Relaxed structures from a DFT study of C on Si's site next to interstitial H in SiC (P63mc)

They can include metastable forms and reference structures, such as a clean host or a free molecule. Learned potentials proposed many of the starting structures, and made any amorphous part.

A periodic cell (C81HSi79, net moment 1 μB), relaxed in HSE06:
161
Lattice="-6.1558 10.6622 0 7.6948 -2.6655 -10.0772 -12.3116 -5.3311 0" pbc="T T T"
Si -6.154 -5.321 -10.062
Si -7.687 -2.666 -10.063
Si -4.609 -2.673 -10.068
Si -6.15 -0.007 -10.063
Si -3.088 -0.008 -10.061
C -3.061 -5.359 -8.213
C -6.145 -5.307 -8.157
C -7.677 -2.665 -8.165
C -4.581 -2.691 -8.173
C -1.51 -2.67 -8.211
C 1.553 -2.663 -8.196
C 4.625 -2.66 -8.199
C -9.238 0 -8.19
C -6.144 -0.021 -8.166
C -3.093 -0.024 -8.156
C 0 -0.003 -8.188
C 3.083 0.004 -8.187
C -7.685 2.649 -8.193
C -10.769 2.667 -8.191
C -4.609 2.66 -8.199
C -1.548 2.66 -8.198
C 1.54 2.665 -8.189
C -6.146 5.324 -8.194
C -3.074 5.333 -8.199
C -0.007 5.332 -8.202
Si -4.605 -6.217 -7.556
Si -3.02 -3.591 -7.591
Si 0.023 -3.56 -7.566
Si -1.535 -0.903 -7.556
Si 1.544 -0.888 -7.559
Si 4.627 -0.877 -7.556
Si -9.232 1.776 -7.559
Si -6.145 1.763 -7.559
Si -3.082 1.76 -7.557
Si -0.003 1.775 -7.564
Si 3.084 1.78 -7.554
Si -7.678 4.423 -7.566
Si -4.607 4.437 -7.564
Si -1.542 4.438 -7.565
Si 1.533 4.444 -7.564
Si -3.065 7.112 -7.563
Si 0.003 7.109 -7.564
Si -6.115 -3.519 -7.501
Si -7.703 -0.885 -7.547
Si -4.626 -0.948 -7.501
C -7.662 -6.174 -5.662
C -2.869 -3.676 -5.746
C -9.235 -3.548 -5.66
C -10.785 -0.887 -5.667
C -7.724 -0.872 -5.655
C -1.538 -0.915 -5.662
C 1.549 -0.889 -5.663
C -3.098 1.722 -5.662
C -12.306 1.779 -5.667
C -9.236 1.782 -5.664
C -6.145 1.758 -5.663
C -0.006 1.769 -5.667
C -7.654 4.4 -5.672
C -4.596 4.429 -5.667
C -1.543 4.426 -5.668
C -10.755 4.457 -5.662
C -6.094 7.094 -5.672
C -3.046 7.118 -5.666
C -6.065 -3.4 -5.55
C -4.701 -1.053 -5.551
H -3.762 -3.159 -5.378
Si -1.47 -2.695 -5.056
Si -9.179 5.285 -5.054
Si -9.226 -5.323 -5.039
Si -6.112 -5.268 -5.022
Si -7.717 -2.634 -5.016
Si -3.107 -0.074 -5.023
Si -9.255 0.01 -5.037
Si -6.187 -0.007 -5.017
Si -0.002 -0.008 -5.043
Si -7.682 2.646 -5.04
Si -1.553 2.64 -5.041
Si -13.827 2.688 -5.039
Si -10.771 2.674 -5.04
Si -4.612 2.65 -5.039
Si 1.529 2.667 -5.042
Si -6.131 5.317 -5.046
Si -3.066 5.332 -5.041
Si -0.008 5.328 -5.041
Si -4.585 7.995 -5.041
C -5.097 -2.392 -4.835
C -4.706 -2.615 -3.328
C -9.236 -5.332 -3.151
C -10.785 -2.666 -3.152
C -12.318 0 -3.15
C -0.006 -0.002 -3.154
C -10.778 2.67 -3.15
C -1.547 2.662 -3.152
C -9.235 5.337 -3.166
C -6.152 5.33 -3.154
C -7.699 7.991 -3.169
C -7.725 -2.656 -3.137
C -9.247 0.007 -3.147
C -6.178 0.019 -3.138
C -3.084 0.003 -3.148
C -13.847 2.67 -3.148
C -7.702 2.673 -3.15
C -4.619 2.667 -3.149
C -12.319 5.336 -3.148
C -3.075 5.332 -3.149
C -4.614 7.996 -3.149
Si -3.112 -1.783 -2.589
Si -10.786 6.252 -2.588
Si -10.777 -4.447 -2.525
Si -7.704 -4.436 -2.519
Si -12.321 -1.778 -2.52
Si -9.254 -1.771 -2.515
Si -6.195 -1.755 -2.524
Si -13.85 0.891 -2.515
Si -10.782 0.893 -2.516
Si -7.71 0.902 -2.514
Si -4.627 0.892 -2.519
Si -1.542 0.888 -2.518
Si -15.388 3.553 -2.516
Si -12.312 3.558 -2.515
Si -9.244 3.561 -2.518
Si -6.159 3.555 -2.52
Si -3.08 3.555 -2.516
Si -7.696 6.219 -2.53
Si -4.614 6.219 -2.517
Si -6.161 8.883 -2.525
C -10.775 6.243 -0.669
C -9.254 8.877 -0.671
C -10.772 -4.453 -0.634
C -12.311 -1.781 -0.623
C -9.238 -1.777 -0.626
C -6.162 -1.772 -0.631
C -13.844 0.884 -0.614
C -10.774 0.887 -0.621
C -7.695 0.895 -0.627
C -4.617 0.893 -0.628
C -1.539 0.894 -0.619
C -15.385 3.546 -0.619
C -12.312 3.554 -0.619
C -9.245 3.554 -0.618
C -6.158 3.555 -0.624
C -3.076 3.557 -0.618
C -13.853 6.219 -0.627
C -7.695 6.216 -0.634
C -4.612 6.217 -0.619
C -6.161 8.883 -0.63
Si -10.77 -2.679 -0.012
Si -7.697 -2.666 -0.006
Si -9.226 0.002 -0.009
Si -6.156 0.006 -0.006
Si -3.081 -0.003 -0.017
Si 0 -0.002 -0.003
Si -7.699 2.668 0.001
Si -4.617 2.668 0.001
Si -15.388 5.323 -0.004
Si -12.308 5.338 -0.016
Si -9.242 5.338 -0.017
Si -6.156 5.331 -0.002
Si -10.779 8.003 -0.014
Si -7.707 7.995 -0.021
Si -4.619 7.995 -0.002
